Relaxed structures from a DFT study of a vacancy of Mg next to a vacancy of Mg in MgO (Fm-3m)

They can include metastable forms, forms that only their symmetry keeps from distorting, and reference structures, such as a clean host or a free molecule. Many lattices were held, and may come from another functional. Learned potentials proposed many of the starting structures, and made any amorphous part.

A supercell with the defect (78 Mg and 80 O atoms, charge -2, net moment 2 μB), relaxed in HSE06:
158
Lattice="4.2038 8.4076 -8.4076 8.4076 8.4076 4.2038 8.4076 -8.4076 4.2038" pbc="T T T"
Mg 6.24 8.409 -6.368
Mg 4.159 6.35 -6.319
O 6.311 6.309 -6.302
O 8.428 8.405 -6.294
O 8.453 2.058 -4.209
Mg 10.61 2.184 -4.207
O 2.103 4.194 -4.19
Mg 4.187 4.205 -4.207
O 6.318 4.189 -4.21
Mg 8.414 4.209 -4.211
O 10.496 4.238 -4.208
O 4.218 6.288 -4.171
Mg 6.295 6.316 -4.211
O 8.404 6.304 -4.206
Mg 10.508 6.313 -4.206
O 6.306 8.407 -4.192
Mg 8.387 8.41 -4.215
O 10.51 8.396 -4.201
O 8.387 10.493 -4.206
Mg 10.484 10.475 -4.205
O 10.502 12.457 -4.203
Mg 12.51 12.529 -4.202
Mg 12.61 2.038 -2.166
Mg 10.511 12.674 -2.163
O 8.406 -0.007 -2.107
Mg 10.558 -0.047 -2.12
O 2.099 2.097 -2.099
Mg 4.194 2.093 -2.091
O 6.319 2.096 -2.114
Mg 8.432 2.079 -2.112
O 10.516 2.108 -2.103
O 14.71 2.1 -2.105
O 4.208 4.194 -2.104
Mg 6.308 4.194 -2.106
O 8.414 4.192 -2.118
Mg 10.519 4.207 -2.095
O 12.605 4.224 -2.09
Mg 14.714 4.202 -2.101
O 6.311 6.301 -2.11
Mg 8.408 6.303 -2.108
O 10.509 6.308 -2.106
Mg 12.609 6.306 -2.098
O 14.693 6.309 -2.114
O 8.406 8.405 -2.111
Mg 10.505 8.407 -2.097
O 12.61 8.405 -2.102
Mg 14.709 8.394 -2.105
Mg 8.414 10.523 -2.113
O 10.509 10.489 -2.091
Mg 12.594 10.505 -2.092
O 14.716 10.512 -2.101
O 12.607 12.603 -2.098
Mg 14.694 12.629 -2.108
O 12.597 -0.015 -1.989
Mg 16.881 6.304 -2.04
Mg 6.325 -2.105 -0.015
O 8.402 -2.101 0.007
Mg 10.512 -2.104 0.017
O 2.255 0.008 0.002
Mg 4.24 0.025 0.002
O 6.32 0.001 -0.004
Mg 8.419 -0.01 -0.012
O 10.497 0.014 0.035
Mg 12.608 0.001 0.018
Mg 2.046 2.045 0.003
O 4.227 2.119 0
Mg 6.314 2.116 0.005
O 8.415 2.101 -0.006
Mg 10.518 2.098 -0.004
O 12.603 2.109 0.016
Mg 14.708 2.103 -0.011
Mg 4.209 4.202 0.011
O 6.314 4.197 -0.016
Mg 8.4 4.208 0.004
O 10.503 4.205 0.005
Mg 12.603 4.189 -0.006
O 14.69 4.187 -0.001
Mg 16.872 4.26 -0.004
Mg 6.31 6.305 -0.018
O 8.421 6.291 -0.035
Mg 10.498 6.315 0.011
O 12.598 6.304 0.004
Mg 14.678 6.281 -0.003
O 16.662 6.298 -0.003
Mg 16.736 8.306 -0.005
Mg 8.405 8.41 -0.019
O 10.515 8.406 -0.007
Mg 12.593 8.41 0.014
O 14.682 8.42 -0.007
O 18.754 8.573 -0.002
Mg 10.495 10.511 0.002
O 12.609 10.512 0.002
Mg 14.702 10.501 -0.002
O 6.321 6.321 1.989
Mg 16.884 6.306 2.035
O 8.389 8.394 1.989
Mg 6.323 -4.199 2.091
O 8.409 -4.183 2.091
Mg 10.504 -4.218 2.112
Mg 4.208 -2.089 2.105
O 6.307 -2.1 2.101
Mg 8.412 -2.101 2.096
O 10.511 -2.099 2.111
Mg 12.613 -2.11 2.107
Mg 6.308 0 2.098
O 8.408 -0.002 2.106
Mg 10.509 0.003 2.108
O 12.607 0.005 2.11
Mg 14.712 0.008 2.097
Mg 4.203 2.104 2.101
O 6.313 2.082 2.09
Mg 8.398 2.099 2.095
O 10.504 2.114 2.117
Mg 12.609 2.112 2.105
O 14.709 2.111 2.103
O 4.208 4.205 2.104
O 8.401 4.198 2.102
Mg 10.485 4.226 2.111
O 12.597 4.209 2.114
Mg 14.723 4.212 2.091
O 16.819 4.209 2.099
O 10.51 6.312 2.107
Mg 12.611 6.316 2.102
O 14.696 6.304 2.11
Mg 8.359 6.353 2.119
O 12.629 8.41 2.093
Mg 14.714 8.398 2.101
Mg 6.307 4.267 2.165
O 18.935 6.319 2.214
Mg 10.44 8.408 2.169
O 8.415 -6.151 4.203
Mg 8.434 -4.169 4.205
O 10.53 -4.187 4.205
O 8.408 -2.09 4.201
Mg 10.53 -2.104 4.215
O 12.611 -2.101 4.192
Mg 8.409 -0.007 4.205
O 10.512 0.001 4.205
Mg 12.622 -0.01 4.21
O 14.699 0.017 4.17
O 8.42 2.067 4.208
Mg 10.503 2.097 4.21
O 12.599 2.116 4.209
Mg 14.73 2.101 4.206
O 16.814 2.112 4.19
O 10.465 4.248 4.209
Mg 12.622 4.212 4.206
O 14.716 4.202 4.201
Mg 16.831 4.203 4.201
O 8.57 6.14 4.206
O 12.642 6.293 4.211
Mg 10.589 6.407 4.208
O 12.606 -0.003 6.302
Mg 14.759 -0.044 6.317
Mg 12.631 2.085 6.311
O 14.717 2.111 6.302
O 12.61 4.201 6.305
Mg 16.814 2.038 6.367
